Relaxed structures: amorphous Ta78Al22 oxide

A learned potential made each cell by melting and quenching, and DFT then relaxed it at 0 K.

A cell of the glass, with its volume free (Al7O68Ta23), relaxed in r2SCAN+rVV10:
98
Lattice="11.0533 0 0 0 11.0533 0 0 0 11.0533" pbc="T T T"
Ta 2.629 2.304 0.16
Ta 7.415 5.948 0.229
O 9.402 9.131 0.243
O 7.093 2.262 0.301
O 5.704 5.082 0.267
O 7.221 10.647 0.333
O 3.921 0.918 0.427
O 6.823 7.656 0.51
O 9.35 6.345 0.571
O 2.488 9.278 0.679
O 3.046 6.428 0.856
O 9.667 3.26 0.976
Ta 4.064 4.945 1.129
Al 6.42 9.263 1.125
O 1.083 2.369 1.299
O 0.51 7.583 1.352
Al 2.2 7.768 1.537
Ta 3.666 10.446 1.504
Ta 9.039 10.56 1.483
Al 9.705 4.938 1.551
O 3.48 3.191 1.789
O 7.901 4.795 1.767
Ta 7.716 2.752 2.023
O 10.702 10.783 2.325
O 7.835 9.273 2.441
O 5.168 9.716 2.352
O 8.249 1.005 2.468
O 5.97 2.93 2.553
O 2.52 0.082 2.753
O 10.709 5.217 2.875
O 4.518 5.211 2.997
O 2.953 7.958 3.097
Al 0.93 0.207 3.428
Ta 4.606 3.429 3.84
O 8.347 3.208 3.944
O 6.051 7.596 3.956
O 4.531 1.419 4.106
O 8.567 6.756 4.084
O 0.719 1.71 4.294
Ta 7.71 8.613 4.335
Ta 4.27 7.851 4.398
Ta 10.172 5.94 4.532
O 0.406 7.31 4.506
O 9.557 9.213 4.532
O 2.803 3.704 4.601
O 6.697 10.133 4.82
O 1.103 10.177 4.848
O 5.892 3.642 5.124
O 4.23 9.504 5.19
Ta 1.211 3.1 5.35
O 10.795 4.231 5.294
Ta 5.167 0.241 5.372
Ta 7.753 2.79 5.648
Ta 0.057 8.895 5.568
O 3.906 6.648 5.804
O 6.614 1.317 6.06
O 9.395 1.698 6.263
O 7.805 8.291 6.334
O 9.9 6.411 6.496
O 3.976 0.586 6.765
O 8.034 4.172 6.818
O 1.672 2.374 7.028
O 10.002 9.836 6.984
O 0.992 7.971 7.093
O 3.64 4.244 7.309
O 0.932 4.895 7.559
Ta 4.266 6.154 7.649
Ta 10.132 0.732 7.667
Al 2.644 0.975 7.854
Ta 0.066 6.55 7.912
Ta 8.397 8.969 7.938
O 0.951 0.153 8.025
O 5.878 5.409 8.09
O 4.459 8.014 8.213
Al 7.238 4.307 8.385
O 8.564 10.968 8.566
Ta 2.351 4.063 8.655
O 7.268 2.585 8.828
O 9.469 7.705 8.795
O 6.762 9.003 8.806
O 2.888 5.946 8.944
O 10.154 2.002 8.997
O 3.144 10.479 8.979
O 5.801 0.311 9.173
O 2.998 2.151 9.154
Ta 4.904 9.633 9.164
O 7.953 5.275 9.645
Al 1.492 10.359 9.598
O 0.171 6.209 9.785
O 0.643 8.908 9.808
Ta 7.374 1.038 9.915
O 0.94 3.347 10.018
O 1.208 0.713 10.637
O 3.287 4.052 10.554
Ta 10.619 7.749 10.835
Ta 10.815 2.118 10.924
O 9.357 0.794 11.014
O 4.936 9.338 10.956

A cell of the glass, with its volume free (Al7O68Ta23), relaxed in r2SCAN+rVV10:
98
Lattice="11.096 0 0 0 11.096 0 0 0 11.096" pbc="T T T"
O 10.598 2.96 0.041
O 5.636 0.253 0.098
Ta 3.721 0.547 0.117
O 6.359 3.06 0.39
O 3.068 7.546 0.413
O 3.865 4.993 0.626
O 7.547 9.606 0.807
O 9.737 5.631 0.993
O 3.774 2.07 1.199
O 5.573 7.44 1.234
O 3.355 10.303 1.444
O 0.058 1.057 1.676
Ta 2.58 3.578 1.698
O 8.789 2.961 1.827
Ta 4.04 6.592 1.806
Al 6.668 8.623 1.912
Al 10.501 2.812 1.969
O 0.809 3.899 1.989
Ta 7.023 3.314 2.116
O 7.385 5.131 2.328
Ta 9.168 6.039 2.719
O 7.034 1.382 2.869
O 5.623 9.722 2.925
O 3.169 4.98 2.955
O 7.807 7.794 2.963
O 3.099 7.964 2.966
O 2.214 2.179 3.216
O 10.431 7.379 3.229
Ta 3.664 9.753 3.201
Ta 0.432 0.672 3.479
O 5.498 3.494 3.457
O 5.118 6.395 3.561
O 9.929 4.696 3.688
O 10.451 2.216 3.791
O 10.61 10.226 3.819
O 2.159 10.803 3.859
Ta 6.38 0.276 4.131
O 4.438 0.559 4.072
Ta 4.646 4.823 4.431
Al 10.825 8.58 4.412
O 7.629 9.994 4.492
O 7.944 6.183 4.838
Ta 2.917 1.542 4.916
Ta 7.849 8.144 4.906
O 8.041 3.504 5.109
Al 9.989 3.512 5.076
O 4.051 9.135 5.117
O 3.338 3.424 5.318
O 1.197 8.443 5.367
O 3.141 5.967 5.532
O 1.123 1.147 5.577
O 0.655 3.714 5.623
O 9.525 8.283 5.582
O 6.738 1.083 5.767
Ta 2.89 7.881 5.809
O 5.71 5.044 5.997
O 9.651 2.048 6.325
Al 7.909 2.212 6.347
Ta 7.612 5.03 6.34
Ta 1.961 4.612 6.447
O 9.668 4.821 6.444
O 6.638 8.094 6.404
O 3.687 1.077 6.594
Al 10.979 1.115 6.968
O 0.891 6.064 7.035
O 10.44 10.557 7.099
O 7.327 3.383 7.568
O 3.265 8.167 7.555
O 5.24 10.235 7.7
Ta 10.158 6.118 7.822
O 8.144 6.189 7.788
O 1.796 10.572 7.915
O 2.463 3.769 8.043
Ta 6.297 8.806 8.134
Ta 3.559 0.032 8.168
O 10.172 7.974 8.172
Ta 0.131 9.53 8.458
O 0.057 1.623 8.688
O 7.613 9.697 9.129
O 7.019 1.34 9.265
O 5.151 4.017 9.257
O 3.065 6.079 9.282
O 5.253 7.831 9.263
O 3.831 1.425 9.372
O 10.62 5.297 9.372
O 1.427 8.343 9.361
Ta 6.84 3.156 9.56
Ta 3.349 4.322 9.699
Ta 3.198 7.998 9.701
O 3.628 9.949 9.832
O 8.306 4.14 10.023
O 10.683 10.333 9.998
Ta 11.029 1.157 10.491
Ta 7.473 10.955 10.616
Al 9.847 4.514 10.744
O 1.749 0.742 10.836
O 2.131 3.505 10.862
O 9.023 0.804 10.959
